Relaxed structures from a DFT study of these cases:
- a 2-atom Ni cluster on α-cristobalite SiO2(101) with 4.9 F per nm²
- a single Ni adatom on α-cristobalite SiO2(101) with 4.9 F per nm²
- a 3-atom Ni cluster on α-cristobalite SiO2(101) with 4.9 F per nm²
- a 4-atom Ni cluster on α-cristobalite SiO2(101) with 4.9 F per nm²
- a 5-atom Ni cluster on α-cristobalite SiO2(101) with 4.9 F per nm²
- a 6-atom Ni cluster on α-cristobalite SiO2(101) with 4.9 F per nm²

They can include metastable forms and reference structures, such as a clean host or a free molecule. Learned potentials proposed many of the starting structures, and made any amorphous part.

A slab (F8H8Ni4O56Si32, net moment 2 μB), relaxed in r2SCAN+rVV10 with the first 40 atoms held:
108
Lattice="12.8567 0 0 -2.0524 12.6918 0 0 0 26.7" pbc="T T F"
H 7.08 2.814 2
H 3.353 5.987 2
H -0.375 9.16 2
H 8.755 12.333 2
H 1.73 0.184 2.474
H 10.859 3.357 2.474
H 7.132 6.53 2.474
H 3.405 9.703 2.474
O 5.86 1.102 3.332
O 2.133 4.275 3.332
O 11.262 7.448 3.332
O 7.535 10.621 3.332
Si 6.589 2.542 3.355
Si 2.862 5.715 3.355
Si -0.866 8.888 3.355
Si 8.264 12.061 3.355
Si 2.254 0.294 3.843
O 9.267 0.518 3.774
Si 11.383 3.467 3.843
O 5.539 3.691 3.774
Si 7.656 6.64 3.843
O 1.812 6.864 3.774
Si 3.929 9.813 3.843
O 10.941 10.037 3.774
O 0 2.816 3.898
O 9.129 5.989 3.898
O 5.402 9.162 3.898
O 1.675 12.335 3.898
Si 5.232 0.017 4.345
O 2.383 1.84 4.29
Si 1.505 3.19 4.345
O 11.512 5.013 4.29
Si 10.634 6.363 4.345
O 7.785 8.186 4.29
Si 6.907 9.536 4.345
O 4.058 11.359 4.29
O 7.806 2.578 4.414
O 4.078 5.75 4.414
O 0.351 8.923 4.414
O 9.48 12.096 4.414
Si 9.105 1.719 4.844
Si 5.376 4.892 4.838
Si 1.651 8.068 4.846
O 10.406 2.678 4.866
O 6.681 5.844 4.869
O 2.955 9.019 4.866
Si 10.777 11.235 4.853
O -0.777 12.194 4.86
O 5.243 0.637 5.84
O 1.56 3.822 5.827
O 6.936 10.188 5.814
O 10.648 6.966 5.852
O 8.899 1.149 6.337
O 5.167 4.282 6.318
O 1.47 7.484 6.343
O 10.573 10.639 6.327
Si 4.646 0.394 7.32
O 0.145 2.179 7.295
Si 0.94 3.58 7.291
Si 10.034 6.839 7.34
Si 6.413 9.983 7.324
O 1.795 11.681 7.327
O 9.278 5.4 7.422
O 5.623 8.554 7.354
O -0.077 4.795 7.611
O 3.636 1.599 7.698
O 9.091 8.065 7.703
O 5.328 11.145 7.653
Si 9.476 1.325 7.837
Si 5.735 4.474 7.813
Si 2.038 7.686 7.844
Si 11.091 10.834 7.851
O 10.937 0.668 7.958
O 7.204 3.814 7.952
O 3.523 7.062 7.98
O -0.293 10.15 7.974
O 9.628 2.898 8.22
O 5.908 6.04 8.165
O -1.538 12.416 8.16
Si 12.466 1.036 8.302
Si 8.713 4.205 8.319
Si 5.06 7.392 8.285
O 2.131 9.24 8.252
Si 1.214 10.565 8.338
O 5.839 0.414 8.408
O 2.116 3.607 8.398
O 11.313 6.788 8.405
O 7.597 10.077 8.379
O 8.441 0.61 8.84
Si 3.442 2.775 8.784
O 4.722 3.755 8.833
Si -0.211 5.904 8.77
O 1.064 6.875 8.845
Si 5.133 12.294 8.765
O 10.063 10.193 8.873
Si 8.804 9.085 9.038
F 12.568 1.603 9.766
F 5.189 7.866 9.822
F 1.307 11.14 9.798
F 8.751 4.697 9.853
F -0.383 5.145 10.133
Ni 10.974 7.673 10.101
F 3.262 2.167 10.215
F 4.968 11.64 10.182
Ni 7.191 8.23 10.369
Ni 8.86 6.696 10.523
Ni 9.2 8.786 11.171
F 11.024 8.708 11.668

A slab (F8H8Ni4O56Si32, net moment 2 μB), relaxed in PBEsol with the first 40 atoms held:
108
Lattice="12.8567 0 0 -2.0524 12.6918 0 0 0 26.7" pbc="T T F"
H 7.08 2.814 2
H 3.353 5.987 2
H -0.375 9.16 2
H 8.755 12.333 2
H 1.73 0.184 2.474
H 10.859 3.357 2.474
H 7.132 6.53 2.474
H 3.405 9.703 2.474
O 5.86 1.102 3.332
O 2.133 4.275 3.332
O 11.262 7.448 3.332
O 7.535 10.621 3.332
Si 6.589 2.542 3.355
Si 2.862 5.715 3.355
Si -0.866 8.888 3.355
Si 8.264 12.061 3.355
Si 2.254 0.294 3.843
O 9.267 0.518 3.774
Si 11.383 3.467 3.843
O 5.539 3.691 3.774
Si 7.656 6.64 3.843
O 1.812 6.864 3.774
Si 3.929 9.813 3.843
O 10.941 10.037 3.774
O 0 2.816 3.898
O 9.129 5.989 3.898
O 5.402 9.162 3.898
O 1.675 12.335 3.898
Si 5.232 0.017 4.345
O 2.383 1.84 4.29
Si 1.505 3.19 4.345
O 11.512 5.013 4.29
Si 10.634 6.363 4.345
O 7.785 8.186 4.29
Si 6.907 9.536 4.345
O 4.058 11.359 4.29
O 7.806 2.578 4.414
O 4.078 5.75 4.414
O 0.351 8.923 4.414
O 9.48 12.096 4.414
Si 9.111 1.72 4.857
O 10.415 2.682 4.881
Si 5.379 4.892 4.86
O 6.689 5.848 4.881
Si 1.651 8.064 4.852
O 2.964 9.01 4.874
Si 10.779 11.232 4.853
O -0.78 12.201 4.874
O 1.53 3.816 5.849
O 10.69 7.01 5.835
O 6.912 10.17 5.844
O 5.26 0.617 5.854
O 1.476 7.418 6.335
O 10.556 10.599 6.326
O 8.963 1.15 6.368
O 5.186 4.333 6.371
Si 10.116 6.832 7.331
Si 4.722 0.482 7.387
Si 1.039 3.736 7.384
O 9.341 5.419 7.397
Si 6.397 10.023 7.373
O 5.62 8.61 7.508
O 0.145 2.397 7.577
O -0.036 10.208 7.632
O 1.8 11.859 7.592
O 3.769 1.775 7.676
O 0.133 5.038 7.729
O 9.093 8.035 7.685
Si -1.492 10.859 7.726
Si 2.14 7.818 7.761
O 5.408 11.233 7.772
Si 9.548 1.392 7.866
O 7.279 3.861 7.937
Si 5.817 4.555 7.854
O 2.416 9.376 7.917
O -1.442 12.489 7.895
O 11.015 0.715 8.041
O 3.526 7 7.984
O 9.73 2.965 8.214
O 5.99 6.125 8.214
Si 12.559 1.045 8.314
O 5.981 0.606 8.415
O 2.264 3.768 8.434
Si 8.78 4.259 8.367
O 11.31 6.911 8.429
Si 5.036 7.415 8.418
O 7.676 10.116 8.38
Si 1.401 10.56 8.556
Si 3.569 2.888 8.818
Si -0.173 6.176 8.827
Si 8.963 9.231 8.764
O 10.326 10.143 8.836
O 8.558 0.696 8.92
O 1.038 7.297 8.925
Si 5.205 12.42 8.862
O 4.85 3.861 8.951
F 2.673 11.014 9.791
F -0.049 1.265 9.911
F 8.827 4.763 9.864
F 5.062 7.841 9.938
Ni 0.545 8.898 10.007
F 3.31 2.229 10.233
F 8.791 8.647 10.22
F -0.3 5.553 10.269
F 5.092 11.854 10.326
Ni -1.165 10.319 10.36
Ni 0.931 11.043 10.675
Ni -0.85 12.431 10.66

A slab (F8H8Ni4O56Si32, net moment 2 μB), relaxed in rev-vdW-DF2 with the first 40 atoms held:
108
Lattice="12.8567 0 0 -2.0524 12.6918 0 0 0 26.7" pbc="T T F"
H 7.08 2.814 2
H 3.353 5.987 2
H -0.375 9.16 2
H 8.755 12.333 2
H 1.73 0.184 2.474
H 10.859 3.357 2.474
H 7.132 6.53 2.474
H 3.405 9.703 2.474
O 5.86 1.102 3.332
O 2.133 4.275 3.332
O 11.262 7.448 3.332
O 7.535 10.621 3.332
Si 6.589 2.542 3.355
Si 2.862 5.715 3.355
Si -0.866 8.888 3.355
Si 8.264 12.061 3.355
Si 2.254 0.294 3.843
O 9.267 0.518 3.774
Si 11.383 3.467 3.843
O 5.539 3.691 3.774
Si 7.656 6.64 3.843
O 1.812 6.864 3.774
Si 3.929 9.813 3.843
O 10.941 10.037 3.774
O 0 2.816 3.898
O 9.129 5.989 3.898
O 5.402 9.162 3.898
O 1.675 12.335 3.898
Si 5.232 0.017 4.345
O 2.383 1.84 4.29
Si 1.505 3.19 4.345
O 11.512 5.013 4.29
Si 10.634 6.363 4.345
O 7.785 8.186 4.29
Si 6.907 9.536 4.345
O 4.058 11.359 4.29
O 7.806 2.578 4.414
O 4.078 5.75 4.414
O 0.351 8.923 4.414
O 9.48 12.096 4.414
Si 9.108 1.717 4.862
O 10.416 2.68 4.891
Si 5.378 4.889 4.866
O 6.69 5.848 4.891
Si 1.649 8.061 4.859
O 2.965 9.008 4.884
Si 10.778 11.23 4.857
O -0.778 12.2 4.885
O 1.541 3.83 5.846
O 10.693 7.024 5.833
O 6.914 10.184 5.842
O 5.256 0.626 5.856
O 1.463 7.397 6.336
O 10.548 10.589 6.329
O 8.944 1.129 6.366
O 5.18 4.312 6.373
Si 10.103 6.824 7.325
Si 4.704 0.465 7.385
Si 1.023 3.714 7.372
O 9.34 5.397 7.361
Si 6.385 10.015 7.368
O 0.157 2.346 7.517
O 5.621 8.585 7.47
O 1.799 11.818 7.558
O 3.726 1.742 7.689
O 0.082 4.996 7.721
O 9.068 8.019 7.686
O -0.048 10.166 7.672
Si -1.503 10.826 7.734
Si 2.132 7.769 7.771
O 5.378 11.213 7.778
Si 9.549 1.362 7.86
O 7.284 3.826 7.936
Si 5.819 4.526 7.858
O 2.41 9.329 7.948
O 11.016 0.671 8.006
O 3.532 6.958 7.968
O -1.429 12.45 7.955
O 9.747 2.941 8.201
O 6.003 6.1 8.217
Si 12.557 1.021 8.304
Si 8.792 4.238 8.346
O 5.959 0.596 8.425
O 2.236 3.755 8.444
O 11.292 6.898 8.436
Si 5.043 7.394 8.397
O 7.66 10.106 8.388
Si 1.41 10.538 8.563
Si 3.543 2.869 8.827
Si -0.198 6.137 8.829
Si 8.948 9.216 8.772
O 8.551 0.675 8.917
O 4.839 3.831 8.947
O 1.031 7.241 8.931
O 10.323 10.113 8.852
Si 5.187 12.406 8.871
F 8.852 4.765 9.842
F 2.685 11.018 9.78
F -0.093 1.307 9.897
F 5.064 7.852 9.914
Ni 0.566 8.884 10.085
F 8.768 8.619 10.229
F 3.286 2.214 10.25
F -0.337 5.501 10.27
F 5.088 11.841 10.341
Ni -1.185 10.296 10.489
Ni 0.931 11.069 10.697
Ni -0.907 12.43 10.831

A slab (F8H8Ni4O56Si32, net moment 2 μB), relaxed in PBEsol with the first 40 atoms held:
108
Lattice="12.8567 0 0 -2.0524 12.6918 0 0 0 26.7" pbc="T T F"
H 7.08 2.814 2
H 3.353 5.987 2
H -0.375 9.16 2
H 8.755 12.333 2
H 1.73 0.184 2.474
H 10.859 3.357 2.474
H 7.132 6.53 2.474
H 3.405 9.703 2.474
O 5.86 1.102 3.332
O 2.133 4.275 3.332
O 11.262 7.448 3.332
O 7.535 10.621 3.332
Si 6.589 2.542 3.355
Si 2.862 5.715 3.355
Si -0.866 8.888 3.355
Si 8.264 12.061 3.355
Si 2.254 0.294 3.843
O 9.267 0.518 3.774
Si 11.383 3.467 3.843
O 5.539 3.691 3.774
Si 7.656 6.64 3.843
O 1.812 6.864 3.774
Si 3.929 9.813 3.843
O 10.941 10.037 3.774
O 0 2.816 3.898
O 9.129 5.989 3.898
O 5.402 9.162 3.898
O 1.675 12.335 3.898
Si 5.232 0.017 4.345
O 2.383 1.84 4.29
Si 1.505 3.19 4.345
O 11.512 5.013 4.29
Si 10.634 6.363 4.345
O 7.785 8.186 4.29
Si 6.907 9.536 4.345
O 4.058 11.359 4.29
O 7.806 2.578 4.414
O 4.078 5.75 4.414
O 0.351 8.923 4.414
O 9.48 12.096 4.414
Si 9.104 1.72 4.853
O 10.414 2.672 4.884
Si 5.378 4.891 4.857
O 6.686 5.849 4.879
Si 1.653 8.064 4.856
O 2.959 9.024 4.881
Si 10.78 11.236 4.859
O -0.766 12.19 4.883
O 6.968 10.177 5.835
O 5.303 0.585 5.876
O 1.53 3.797 5.851
O 10.649 6.977 5.851
O 8.859 1.147 6.349
O 5.175 4.306 6.347
O 10.568 10.637 6.349
O 1.451 7.482 6.353
Si 10.073 6.729 7.344
O 5.55 8.525 7.296
Si 6.37 9.914 7.31
Si 4.686 0.467 7.369
O 0.202 2.19 7.443
Si 1.003 3.602 7.377
O 9.293 5.308 7.369
O 1.801 11.773 7.466
O 3.837 1.782 7.683
O -0.041 4.808 7.705
O 9.026 7.909 7.723
O 5.335 11.114 7.674
O 10.972 0.649 7.849
Si 9.51 1.319 7.827
Si 5.741 4.53 7.85
Si 2.037 7.692 7.853
Si -1.716 10.821 7.859
O 7.187 3.797 7.994
O 3.498 7.004 7.982
O -0.241 10.156 7.97
O 5.98 6.107 8.176
O 2.208 9.268 8.211
O 9.624 2.867 8.279
Si 5.024 7.395 8.325
O -1.585 12.37 8.278
Si 12.459 1.035 8.39
O 2.2 3.701 8.447
Si 8.706 4.192 8.38
O 11.27 6.785 8.433
O 7.537 9.94 8.431
Si 1.261 10.566 8.393
O 5.899 0.395 8.524
Si -0.239 5.969 8.812
Si 8.86 9.087 8.821
Si 5.229 12.243 8.81
O 8.544 0.535 8.876
O 4.654 3.955 8.896
O 1.018 6.984 8.888
O 10.151 10.048 8.88
Si 3.366 2.671 9.014
F 2.062 1.429 9.465
F 5.129 7.953 9.803
F 12.292 1.509 9.889
F 8.772 4.743 9.86
F 1.318 11.01 9.912
F 5.034 11.607 10.248
F -0.421 5.349 10.252
F 8.653 8.48 10.261
Ni 5.345 1.038 10.363
Ni 4.842 3.219 10.633
Ni 3.222 1.563 10.98
Ni 4.909 1.844 12.394

A slab (F8H8Ni4O56Si32, net moment 2 μB), relaxed in rev-vdW-DF2 with the first 40 atoms held:
108
Lattice="12.8567 0 0 -2.0524 12.6918 0 0 0 26.7" pbc="T T F"
H 7.08 2.814 2
H 3.353 5.987 2
H -0.375 9.16 2
H 8.755 12.333 2
H 1.73 0.184 2.474
H 10.859 3.357 2.474
H 7.132 6.53 2.474
H 3.405 9.703 2.474
O 5.86 1.102 3.332
O 2.133 4.275 3.332
O 11.262 7.448 3.332
O 7.535 10.621 3.332
Si 6.589 2.542 3.355
Si 2.862 5.715 3.355
Si -0.866 8.888 3.355
Si 8.264 12.061 3.355
Si 2.254 0.294 3.843
O 9.267 0.518 3.774
Si 11.383 3.467 3.843
O 5.539 3.691 3.774
Si 7.656 6.64 3.843
O 1.812 6.864 3.774
Si 3.929 9.813 3.843
O 10.941 10.037 3.774
O 0 2.816 3.898
O 9.129 5.989 3.898
O 5.402 9.162 3.898
O 1.675 12.335 3.898
Si 5.232 0.017 4.345
O 2.383 1.84 4.29
Si 1.505 3.19 4.345
O 11.512 5.013 4.29
Si 10.634 6.363 4.345
O 7.785 8.186 4.29
Si 6.907 9.536 4.345
O 4.058 11.359 4.29
O 7.806 2.578 4.414
O 4.078 5.75 4.414
O 0.351 8.923 4.414
O 9.48 12.096 4.414
Si 9.102 1.717 4.858
O 10.415 2.671 4.894
Si 5.377 4.888 4.862
O 6.687 5.848 4.888
Si 1.651 8.061 4.862
O 2.96 9.023 4.891
Si 10.778 11.232 4.865
O -0.766 12.19 4.893
O 1.532 3.81 5.85
O 10.652 6.988 5.85
O 6.968 10.188 5.835
O 5.305 0.601 5.875
O 8.842 1.129 6.349
O 5.162 4.287 6.348
O 1.442 7.461 6.354
O 10.559 10.617 6.352
O 9.292 5.292 7.343
Si 10.059 6.726 7.338
O 5.555 8.5 7.266
Si 6.357 9.906 7.304
Si 4.677 0.466 7.365
O 0.199 2.178 7.422
Si 0.987 3.605 7.371
O 1.792 11.762 7.433
O 3.818 1.771 7.703
O -0.074 4.803 7.699
O 8.998 7.9 7.716
O 5.302 11.091 7.675
O 10.968 0.613 7.829
Si 9.505 1.292 7.825
Si 5.741 4.502 7.85
Si 2.038 7.67 7.855
Si -1.717 10.799 7.863
O 7.19 3.764 7.981
O 3.501 6.974 7.975
O -0.24 10.127 7.969
O 5.992 6.083 8.173
O 2.221 9.253 8.199
O 9.637 2.846 8.271
Si 5.032 7.374 8.309
O -1.575 12.355 8.271
Si 12.454 1.016 8.369
Si 8.712 4.172 8.361
O 11.249 6.786 8.442
O 7.518 9.937 8.437
Si 1.268 10.552 8.372
O 5.875 0.385 8.536
O 2.177 3.714 8.455
Si -0.26 5.962 8.817
Si 8.84 9.075 8.825
Si 5.203 12.23 8.806
O 8.531 0.511 8.874
O 4.655 3.931 8.899
O 1.01 6.97 8.892
O 10.141 10.031 8.885
Si 3.337 2.674 9.028
F 2.059 1.428 9.471
F 8.776 4.742 9.841
F 5.139 7.957 9.784
F 12.279 1.504 9.869
F 1.337 11.015 9.892
F -0.442 5.327 10.255
F 8.63 8.453 10.263
F 5.006 11.599 10.256
Ni 5.352 0.98 10.501
Ni 4.831 3.197 10.661
Ni 3.191 1.541 11.042
Ni 4.859 1.873 12.503

A slab (F8H8Ni5O56Si32, net moment 4 μB), relaxed in r2SCAN+rVV10 with the first 40 atoms held:
109
Lattice="12.8567 0 0 -2.0524 12.6918 0 0 0 26.7" pbc="T T F"
H 7.08 2.814 2
H 3.353 5.987 2
H -0.375 9.16 2
H 8.755 12.333 2
H 1.73 0.184 2.474
H 10.859 3.357 2.474
H 7.132 6.53 2.474
H 3.405 9.703 2.474
O 5.86 1.102 3.332
O 2.133 4.275 3.332
O 11.262 7.448 3.332
O 7.535 10.621 3.332
Si 6.589 2.542 3.355
Si 2.862 5.715 3.355
Si -0.866 8.888 3.355
Si 8.264 12.061 3.355
Si 2.254 0.294 3.843
O 9.267 0.518 3.774
Si 11.383 3.467 3.843
O 5.539 3.691 3.774
Si 7.656 6.64 3.843
O 1.812 6.864 3.774
Si 3.929 9.813 3.843
O 10.941 10.037 3.774
O 0 2.816 3.898
O 9.129 5.989 3.898
O 5.402 9.162 3.898
O 1.675 12.335 3.898
Si 5.232 0.017 4.345
O 2.383 1.84 4.29
Si 1.505 3.19 4.345
O 11.512 5.013 4.29
Si 10.634 6.363 4.345
O 7.785 8.186 4.29
Si 6.907 9.536 4.345
O 4.058 11.359 4.29
O 7.806 2.578 4.414
O 4.078 5.75 4.414
O 0.351 8.923 4.414
O 9.48 12.096 4.414
Si 9.105 1.719 4.847
Si 5.374 4.893 4.842
Si 1.648 8.063 4.846
Si 10.779 11.237 4.847
O 10.41 2.672 4.869
O 6.68 5.845 4.869
O 2.952 9.022 4.866
O -0.774 12.194 4.868
O 5.245 0.661 5.836
O 1.547 3.84 5.813
O 10.683 6.977 5.841
O 6.94 10.156 5.839
O 8.911 1.121 6.335
O 5.154 4.297 6.328
O 1.451 7.465 6.326
O 10.587 10.652 6.338
Si 4.757 0.351 7.342
Si 1.03 3.61 7.318
Si 6.418 9.866 7.337
O 1.987 11.601 7.339
O 0.348 2.143 7.393
O 9.466 5.299 7.42
Si 10.212 6.735 7.371
O 5.689 8.425 7.352
O 7.332 3.801 7.73
O 0.011 4.758 7.725
O 9.137 7.891 7.745
O 11.046 0.649 7.837
Si 9.554 1.268 7.813
Si 5.858 4.434 7.777
Si 2.072 7.596 7.81
Si -1.631 10.807 7.818
O 5.356 11.005 7.762
O 3.688 1.458 7.851
O 3.552 6.938 7.85
O -0.16 10.144 7.865
O 5.956 5.974 8.247
O 2.244 9.153 8.231
O -1.474 12.362 8.232
Si 12.542 1.005 8.31
O 9.663 2.806 8.274
O 2.337 3.675 8.281
Si 8.797 4.159 8.324
Si 5.049 7.301 8.309
Si 1.349 10.481 8.306
O 6.005 0.421 8.363
O 11.429 6.832 8.414
O 7.644 9.93 8.384
Si 3.575 2.781 8.75
O 8.616 0.441 8.833
O 4.945 3.602 8.825
O 1.075 6.849 8.823
Si 8.958 9.091 8.801
Si 5.232 12.234 8.798
O 10.247 10.056 8.853
Si -0.339 5.739 9.005
F 11.259 4.668 9.633
F 12.527 1.513 9.807
F 8.582 4.645 9.806
F 5.056 7.837 9.793
F 1.368 11.04 9.78
F 8.742 8.518 10.247
F 4.992 11.685 10.248
F 3.208 2.39 10.268
Ni 1.274 6.079 10.561
Ni -0.27 4.468 11.111
Ni 2.062 4.022 11.164
Ni 3.235 5.891 11.821
Ni 1.187 5.427 12.684

A slab (F8H8Ni5O56Si32, net moment 6 μB), relaxed in r2SCAN+rVV10 with the first 40 atoms held:
109
Lattice="12.8567 0 0 -2.0524 12.6918 0 0 0 26.7" pbc="T T F"
H 7.08 2.814 2
H 3.353 5.987 2
H -0.375 9.16 2
H 8.755 12.333 2
H 1.73 0.184 2.474
H 10.859 3.357 2.474
H 7.132 6.53 2.474
H 3.405 9.703 2.474
O 5.86 1.102 3.332
O 2.133 4.275 3.332
O 11.262 7.448 3.332
O 7.535 10.621 3.332
Si 6.589 2.542 3.355
Si 2.862 5.715 3.355
Si -0.866 8.888 3.355
Si 8.264 12.061 3.355
Si 2.254 0.294 3.843
O 9.267 0.518 3.774
Si 11.383 3.467 3.843
O 5.539 3.691 3.774
Si 7.656 6.64 3.843
O 1.812 6.864 3.774
Si 3.929 9.813 3.843
O 10.941 10.037 3.774
O 0 2.816 3.898
O 9.129 5.989 3.898
O 5.402 9.162 3.898
O 1.675 12.335 3.898
Si 5.232 0.017 4.345
O 2.383 1.84 4.29
Si 1.505 3.19 4.345
O 11.512 5.013 4.29
Si 10.634 6.363 4.345
O 7.785 8.186 4.29
Si 6.907 9.536 4.345
O 4.058 11.359 4.29
O 7.806 2.578 4.414
O 4.078 5.75 4.414
O 0.351 8.923 4.414
O 9.48 12.096 4.414
Si 9.104 1.72 4.845
Si 5.376 4.892 4.845
Si 1.649 8.064 4.846
Si 10.781 11.236 4.848
O 10.409 2.673 4.866
O 6.68 5.846 4.866
O 2.953 9.019 4.865
O -0.777 12.198 4.864
O 5.268 0.669 5.823
O 1.516 3.808 5.84
O 10.665 6.988 5.833
O 6.925 10.165 5.834
O 8.899 1.133 6.334
O 5.165 4.299 6.329
O 1.446 7.469 6.33
O 10.607 10.629 6.331
O 1.854 11.647 7.22
Si 4.667 0.383 7.291
Si 0.94 3.577 7.329
O 9.327 5.292 7.305
Si 10.079 6.724 7.311
O 5.587 8.462 7.3
Si 6.335 9.895 7.311
O 0.149 2.165 7.355
O 3.625 1.546 7.699
O -0.071 4.768 7.722
O 9.025 7.891 7.678
O 5.299 11.063 7.707
Si 9.464 1.295 7.84
Si 5.753 4.458 7.827
Si 2.034 7.648 7.827
Si -1.685 10.81 7.841
O 7.222 3.798 7.916
O 3.493 6.966 7.932
O 10.929 0.628 7.956
O -0.21 10.172 7.98
O 5.898 6.014 8.237
O 2.206 9.212 8.192
O -1.559 12.383 8.187
Si 12.446 1.005 8.315
O 9.619 2.849 8.253
Si 8.731 4.188 8.316
Si 5.008 7.35 8.314
Si 1.322 10.548 8.275
O 5.849 0.388 8.387
O 2.149 3.583 8.397
O 11.265 6.77 8.4
O 7.535 9.922 8.389
Si 8.859 9.087 8.747
O 8.453 0.53 8.828
Si 3.462 2.733 8.783
O 4.758 3.684 8.827
Si -0.262 5.955 8.806
O 1.024 6.918 8.841
O 10.142 10.039 8.804
Si 5.119 12.252 8.788
F 1.544 11.204 9.701
F 12.535 1.538 9.812
F 8.783 4.78 9.771
F 5.085 7.931 9.771
F 3.261 2.119 10.21
F -0.452 5.334 10.23
F 8.621 8.412 10.167
F 4.927 11.645 10.216
Ni 0.424 0.097 11.54
Ni 0.001 11.291 11.555
Ni -0.618 9.044 11.824
Ni 10.047 8.698 11.867
Ni 10.772 10.749 12.325

A slab (F8H8Ni5O56Si32, net moment 4 μB), relaxed in r2SCAN+rVV10 with the first 40 atoms held:
109
Lattice="12.8567 0 0 -2.0524 12.6918 0 0 0 26.7" pbc="T T F"
H 7.08 2.814 2
H 3.353 5.987 2
H -0.375 9.16 2
H 8.755 12.333 2
H 1.73 0.184 2.474
H 10.859 3.357 2.474
H 7.132 6.53 2.474
H 3.405 9.703 2.474
O 5.86 1.102 3.332
O 2.133 4.275 3.332
O 11.262 7.448 3.332
O 7.535 10.621 3.332
Si 6.589 2.542 3.355
Si 2.862 5.715 3.355
Si -0.866 8.888 3.355
Si 8.264 12.061 3.355
Si 2.254 0.294 3.843
O 9.267 0.518 3.774
Si 11.383 3.467 3.843
O 5.539 3.691 3.774
Si 7.656 6.64 3.843
O 1.812 6.864 3.774
Si 3.929 9.813 3.843
O 10.941 10.037 3.774
O 0 2.816 3.898
O 9.129 5.989 3.898
O 5.402 9.162 3.898
O 1.675 12.335 3.898
Si 5.232 0.017 4.345
O 2.383 1.84 4.29
Si 1.505 3.19 4.345
O 11.512 5.013 4.29
Si 10.634 6.363 4.345
O 7.785 8.186 4.29
Si 6.907 9.536 4.345
O 4.058 11.359 4.29
O 7.806 2.578 4.414
O 4.078 5.75 4.414
O 0.351 8.923 4.414
O 9.48 12.096 4.414
Si 9.103 1.719 4.845
Si 5.373 4.893 4.839
Si 1.648 8.065 4.843
Si 10.78 11.238 4.844
O 10.409 2.671 4.865
O 6.679 5.845 4.867
O 2.953 9.02 4.862
O -0.775 12.195 4.864
O 5.282 0.665 5.824
O 10.664 6.99 5.832
O 6.915 10.136 5.847
O 1.575 3.779 5.852
O 8.903 1.121 6.329
O 5.135 4.301 6.321
O 1.441 7.474 6.321
O 10.586 10.659 6.335
Si 4.705 0.379 7.296
Si 0.991 3.645 7.347
Si 10.142 6.778 7.348
Si 6.357 9.89 7.34
O 1.88 11.661 7.267
O 9.38 5.351 7.395
O 5.595 8.466 7.395
O 0.207 2.236 7.455
O 3.648 1.538 7.697
O 0.097 4.912 7.683
O 9.083 7.959 7.689
O 5.316 11.065 7.72
Si 9.494 1.299 7.824
O 7.286 3.826 7.762
Si 5.811 4.45 7.779
Si 2.014 7.669 7.815
Si -1.674 10.85 7.826
O 10.974 0.658 7.911
O 3.469 6.959 7.912
O -0.209 10.183 7.929
O 9.621 2.845 8.242
O 5.886 5.994 8.236
O 2.24 9.238 8.161
O -1.521 12.418 8.2
Si 8.76 4.199 8.319
Si 4.978 7.317 8.336
Si 1.317 10.543 8.281
O 5.891 0.414 8.388
Si 12.472 1.04 8.352
O 2.244 3.622 8.436
O 11.334 6.875 8.41
O 7.568 9.954 8.403
O 8.506 0.517 8.83
Si 3.567 2.728 8.764
O 4.896 3.609 8.815
O 0.938 7.062 8.835
Si 8.904 9.13 8.78
O 10.173 10.12 8.844
Si 5.156 12.263 8.787
Si -0.38 5.831 8.983
F 11.253 4.644 9.487
F 1.412 11.117 9.744
F 8.582 4.684 9.805
F 5.009 7.809 9.837
F 12.495 1.496 9.862
F 3.281 2.152 10.211
F 8.718 8.514 10.211
F 4.95 11.674 10.225
Ni 1.93 4.265 10.425
Ni 1.125 6.352 10.613
Ni -0.326 4.608 11.03
Ni 3.279 5.893 11.376
Ni 1.433 5.135 12.46
